Relaxed structures: Fm-3m Au(111) on R-3m Bi4Te3(10-14)

18 cells of Au(111) on 2 of Bi4Te3(10-14), with [10-1] along [1-210]; the film is strained by +2.1% and +0.1% in the plane and −1.6% along its normal. The learned potential PET-MAD placed the film on the substrate, for up to three pairs of terminations. DFT then relaxed up to 6 Å on each side of the interface, with the rest of the substrate held and the rest of the film rigid, and the same atoms of each slab alone.

The interface (Au90Bi56Te42), relaxed in r2SCAN+rVV10:
188
Lattice="8.9078 0 0 0 15.1251 0 0 0 50.4" pbc="T T F"
Bi 2.225 0.629 7.365
Bi 6.679 0.629 7.365
Te 4.45 2.676 7.379
Te 8.904 2.676 7.379
Bi 2.224 4.865 8.448
Bi 6.677 4.865 8.448
Te 0.003 7.001 8.696
Te 4.457 7.001 8.696
Bi 2.225 9.457 9.408
Bi 6.679 9.457 9.408
Te 0 11.481 9.867
Te 4.454 11.481 9.867
Bi 2.23 14.61 10.143
Bi 6.684 14.61 10.143
Bi 0.003 1.409 10.957
Bi 4.457 1.409 10.957
Te 2.227 4.144 11.298
Te 6.681 4.144 11.298
Bi 4.452 6.239 11.852
Bi 8.905 6.239 11.852
Te 2.228 8.551 12.342
Te 6.681 8.551 12.342
Bi 0 10.892 12.912
Bi 4.454 10.892 12.912
Te 2.227 12.925 13.544
Te 6.681 12.925 13.544
Bi 0 0.67 13.874
Bi 4.454 0.67 13.874
Bi 2.227 2.652 14.524
Bi 6.681 2.652 14.524
Te 0 5.521 14.854
Te 4.454 5.521 14.854
Bi 2.227 7.554 15.486
Bi 6.681 7.554 15.486
Te 0 9.879 16.013
Te 4.454 9.879 16.013
Bi 2.227 12.204 16.539
Bi 6.681 12.204 16.539
Te 0 14.237 17.171
Te 4.454 14.237 17.171
Bi 2.227 1.981 17.501
Bi 6.681 1.981 17.501
Bi 0 3.963 18.152
Bi 4.454 3.963 18.152
Te 2.227 6.833 18.481
Te 6.681 6.833 18.481
Bi 0 8.866 19.113
Bi 4.454 8.866 19.113
Te 2.227 11.19 19.64
Te 6.681 11.19 19.64
Bi 0 13.515 20.167
Bi 4.454 13.515 20.167
Te 2.227 0.423 20.799
Te 6.681 0.423 20.799
Bi 0 3.293 21.129
Bi 4.454 3.293 21.129
Bi 2.227 5.275 21.779
Bi 6.681 5.275 21.779
Te 0 8.144 22.109
Te 4.454 8.144 22.109
Bi 2.227 10.177 22.741
Bi 6.681 10.177 22.741
Te 0 12.502 23.267
Te 4.454 12.502 23.267
Bi 2.227 14.827 23.794
Bi 6.681 14.827 23.794
Te 0 1.735 24.426
Te 4.454 1.735 24.426
Bi 2.227 4.604 24.756
Bi 6.681 4.604 24.756
Bi 0 6.586 25.406
Bi 4.454 6.586 25.406
Te 2.227 9.456 25.736
Te 6.681 9.456 25.736
Bi 0 11.489 26.368
Bi 4.454 11.489 26.368
Te 2.231 13.745 26.855
Te 6.677 13.745 26.854
Bi 4.454 0.893 27.448
Bi 0 0.898 27.478
Te 2.215 2.941 27.959
Te 6.693 2.94 27.96
Bi 4.456 6.067 28.345
Bi 0.001 6 28.413
Bi 2.196 8.116 28.73
Bi 6.715 8.116 28.728
Te 4.455 10.803 29.444
Te 0.001 10.813 29.51
Te 0 15.04 30.448
Te 4.455 15.009 30.403
Bi 2.24 12.571 30.707
Bi 6.67 12.571 30.707
Bi 2.254 2.092 31.02
Bi 6.654 2.091 31.021
Te 4.454 4.188 31.216
Te 0.003 4.423 31.494
Bi 2.894 7.518 31.692
Bi 6.043 7.514 31.694
Au 2.922 11.294 33.261
Au 6.011 11.296 33.263
Au 4.465 13.64 33.434
Au 0.013 11.302 33.453
Au 1.493 13.652 33.498
Au 7.439 13.652 33.496
Au 0.012 0.87 33.599
Au 0.013 6.287 33.621
Au 1.412 8.88 33.585
Au 7.524 8.881 33.584
Au 4.468 9.02 33.585
Au 2.981 0.889 33.654
Au 5.947 0.888 33.657
Au 1.463 3.308 33.718
Au 7.463 3.306 33.716
Au 4.463 3.32 33.782
Au 2.91 5.737 33.777
Au 6.017 5.735 33.779
Au 4.466 11.815 35.832
Au 0.011 4.36 35.944
Au 4.465 6.888 35.893
Au 1.513 11.836 35.929
Au 7.421 11.836 35.928
Au 1.47 1.701 36.011
Au 4.465 1.678 36.022
Au 7.461 1.701 36.01
Au 1.502 6.888 35.955
Au 7.429 6.889 35.953
Au 0.013 9.402 35.969
Au 2.99 9.381 35.952
Au 5.944 9.381 35.952
Au 0.012 14.297 35.953
Au 2.996 14.286 35.952
Au 5.936 14.286 35.953
Au 2.958 4.242 36.058
Au 5.972 4.241 36.059
Au 1.497 0.02 38.282
Au 4.466 0.02 38.282
Au 7.435 0.02 38.282
Au 0.012 2.541 38.282
Au 2.981 2.541 38.282
Au 5.951 2.541 38.282
Au 1.497 5.062 38.282
Au 4.466 5.062 38.282
Au 7.435 5.062 38.282
Au 0.012 7.582 38.282
Au 2.981 7.582 38.282
Au 5.951 7.582 38.282
Au 1.497 10.103 38.282
Au 4.466 10.103 38.282
Au 7.435 10.103 38.282
Au 0.012 12.624 38.282
Au 2.981 12.624 38.282
Au 5.951 12.624 38.282
Au 0.013 0.851 40.612
Au 2.983 0.851 40.612
Au 5.952 0.851 40.612
Au 1.498 3.372 40.612
Au 4.467 3.372 40.612
Au 7.437 3.372 40.612
Au 0.013 5.893 40.612
Au 2.983 5.893 40.612
Au 5.952 5.893 40.612
Au 1.498 8.414 40.612
Au 4.467 8.414 40.612
Au 7.437 8.414 40.612
Au 0.013 10.934 40.612
Au 2.983 10.934 40.612
Au 5.952 10.934 40.612
Au 1.498 13.455 40.612
Au 4.467 13.455 40.612
Au 7.437 13.455 40.612
Au 1.5 1.689 42.995
Au 4.469 1.689 42.995
Au 7.439 1.689 42.995
Au 0.015 4.21 42.995
Au 2.985 4.21 42.995
Au 5.954 4.21 42.995
Au 1.5 6.731 42.995
Au 4.469 6.731 42.995
Au 7.439 6.731 42.995
Au 0.015 9.252 42.995
Au 2.985 9.252 42.995
Au 5.954 9.252 42.995
Au 1.5 11.773 42.995
Au 4.469 11.773 42.995
Au 7.439 11.773 42.995
Au 0.015 14.294 42.995
Au 2.985 14.294 42.995
Au 5.954 14.294 42.995

The strained slab of Fm-3m Au(111) alone (Au90), relaxed in r2SCAN+rVV10:
90
Lattice="8.9078 0 0 0 15.1251 0 0 0 23.04" pbc="T T F"
Au 0.014 0.963 6.877
Au 2.983 0.963 6.877
Au 5.952 0.963 6.877
Au 1.498 3.484 6.877
Au 4.468 3.483 6.877
Au 7.437 3.484 6.877
Au 0.014 6.005 6.877
Au 2.983 6.004 6.877
Au 5.952 6.004 6.877
Au 1.5 8.525 6.877
Au 4.468 8.525 6.877
Au 7.436 8.525 6.877
Au 0.014 11.046 6.877
Au 2.983 11.047 6.877
Au 5.953 11.046 6.877
Au 1.498 13.567 6.877
Au 4.468 13.567 6.877
Au 7.437 13.567 6.877
Au 1.498 1.789 9.214
Au 4.468 1.789 9.214
Au 7.437 1.789 9.214
Au 0.014 4.31 9.214
Au 2.983 4.31 9.214
Au 5.952 4.31 9.214
Au 1.499 6.831 9.214
Au 4.468 6.831 9.214
Au 7.437 6.831 9.214
Au 0.014 9.351 9.214
Au 2.983 9.352 9.214
Au 5.952 9.352 9.214
Au 1.498 11.873 9.214
Au 4.468 11.873 9.214
Au 7.437 11.873 9.214
Au 0.014 14.393 9.214
Au 2.983 14.393 9.214
Au 5.952 14.393 9.214
Au 1.499 0.092 11.523
Au 4.468 0.092 11.523
Au 7.438 0.092 11.523
Au 0.015 2.613 11.523
Au 2.984 2.613 11.523
Au 5.953 2.613 11.523
Au 1.499 5.134 11.523
Au 4.468 5.134 11.523
Au 7.438 5.134 11.523
Au 0.015 7.655 11.523
Au 2.984 7.655 11.523
Au 5.953 7.655 11.523
Au 1.499 10.176 11.523
Au 4.468 10.176 11.523
Au 7.438 10.176 11.523
Au 0.015 12.697 11.523
Au 2.984 12.697 11.523
Au 5.953 12.697 11.523
Au 0.016 0.924 13.853
Au 2.985 0.924 13.853
Au 5.954 0.924 13.853
Au 1.5 3.444 13.853
Au 4.47 3.444 13.853
Au 7.439 3.444 13.853
Au 0.016 5.965 13.853
Au 2.985 5.965 13.853
Au 5.954 5.965 13.853
Au 1.5 8.486 13.853
Au 4.47 8.486 13.853
Au 7.439 8.486 13.853
Au 0.016 11.007 13.853
Au 2.985 11.007 13.853
Au 5.954 11.007 13.853
Au 1.5 13.528 13.853
Au 4.47 13.528 13.853
Au 7.439 13.528 13.853
Au 1.502 1.762 16.236
Au 4.472 1.762 16.236
Au 7.441 1.762 16.236
Au 0.018 4.283 16.236
Au 2.987 4.283 16.236
Au 5.956 4.283 16.236
Au 1.502 6.804 16.236
Au 4.472 6.804 16.236
Au 7.441 6.804 16.236
Au 0.018 9.325 16.236
Au 2.987 9.325 16.236
Au 5.956 9.325 16.236
Au 1.502 11.845 16.236
Au 4.472 11.845 16.236
Au 7.441 11.845 16.236
Au 0.018 14.366 16.236
Au 2.987 14.366 16.236
Au 5.956 14.366 16.236
